Relaxed crystal structures

Hf4ZrC4 (I4/m), relaxed in r2SCAN:
{"group": "I4/m", "cell": {"a": 7.398, "c": 4.618}, "sites": [["Hf", "8h", 0.1869, 0.3893, 0], ["Zr", "2a", 0, 0, 0], ["C", "8h", 0.0992, 0.7007, 0]]}

Hf4ZrC4 (P-1), relaxed in r2SCAN:
{"group": "P-1", "cell": {"a": 5.705, "b": 6.584, "c": 7.363, "alpha": 103.09, "beta": 82.68, "gamma": 73.07}, "sites": [["Zr", "2i", 0.7058, 0.344, 0.1037], ["Hf", "2i", 0.0865, 0.0618, 0.3091], ["Hf", "2i", 0.5061, 0.7538, 0.5139], ["Hf", "2i", 0.9134, 0.4539, 0.7006], ["Hf", "2i", 0.2873, 0.1466, 0.9073], ["C", "1a", 0, 0, 0], ["C", "1c", 0, 0.5, 0], ["C", "2i", 0.8007, 0.3992, 0.3989], ["C", "2i", 0.2007, 0.099, 0.5989], ["C", "2i", 0.6011, 0.8009, 0.7976]]}

Hf4C3N (I4/mmm), relaxed in r2SCAN:
{"group": "I4/mmm", "cell": {"a": 4.611, "c": 9.233}, "sites": [["N", "2a", 0, 0, 0], ["C", "2b", 0, 0, 0.5], ["C", "4d", 0, 0.5, 0.25], ["Hf", "4c", 0, 0.5, 0], ["Hf", "4e", 0, 0, 0.2513]]}

Hf4GaAlC2 (P-6m2), relaxed in LDA:
{"group": "P-6m2", "cell": {"a": 3.224, "c": 13.958}, "sites": [["Hf", "2g", 0, 0, 0.3347], ["Hf", "2h", "1/3", "2/3", 0.1584], ["Ga", "1a", 0, 0, 0], ["Al", "1d", "1/3", "2/3", 0.5], ["C", "2i", "2/3", "1/3", 0.2463]]}

Hf4GaAlC2 (P-6m2), relaxed in PBEsol:
{"group": "P-6m2", "cell": {"a": 3.248, "c": 14.092}, "sites": [["Hf", "2g", 0, 0, 0.3348], ["Hf", "2h", "1/3", "2/3", 0.1589], ["Ga", "1a", 0, 0, 0], ["Al", "1d", "1/3", "2/3", 0.5], ["C", "2i", "2/3", "1/3", 0.2465]]}

Hf6C5 (C2/m), relaxed in r2SCAN:
{"group": "C2/m", "cell": {"a": 5.69, "b": 9.835, "c": 5.692, "beta": 109.53}, "sites": [["Hf", "4i", 0.2396, 0, 0.7618], ["Hf", "8j", 0.2408, 0.1738, 0.2462], ["C", "2a", 0, 0, 0], ["C", "4g", 0, 0.3321, 0], ["C", "4h", 0, 0.1668, 0.5]]}

ScHf3C3N (I4mm), relaxed in r2SCAN:
{"group": "I4mm", "cell": {"a": 4.61, "c": 9.229}, "sites": [["N", "2a", 0, 0, 0], ["C", "2a", 0, 0, 0.5057], ["C", "4b", 0, 0.5, 0.2529], ["Hf", "4b", 0, 0.5, 0.0017], ["Sc", "2a", 0, 0, 0.2511], ["Hf", "2a", 0, 0, 0.7518]]}
